Relaxed crystal structures

NaB3 (P4/mbm), relaxed in HSE06:
{"group": "P4/mbm", "cell": {"a": 6.103, "c": 4.247}, "sites": [["Na", "4g", 0.1401, 0.6401, 0], ["B", "4e", 0, 0, 0.2098], ["B", "8j", 0.129, 0.1631, 0.5]]}
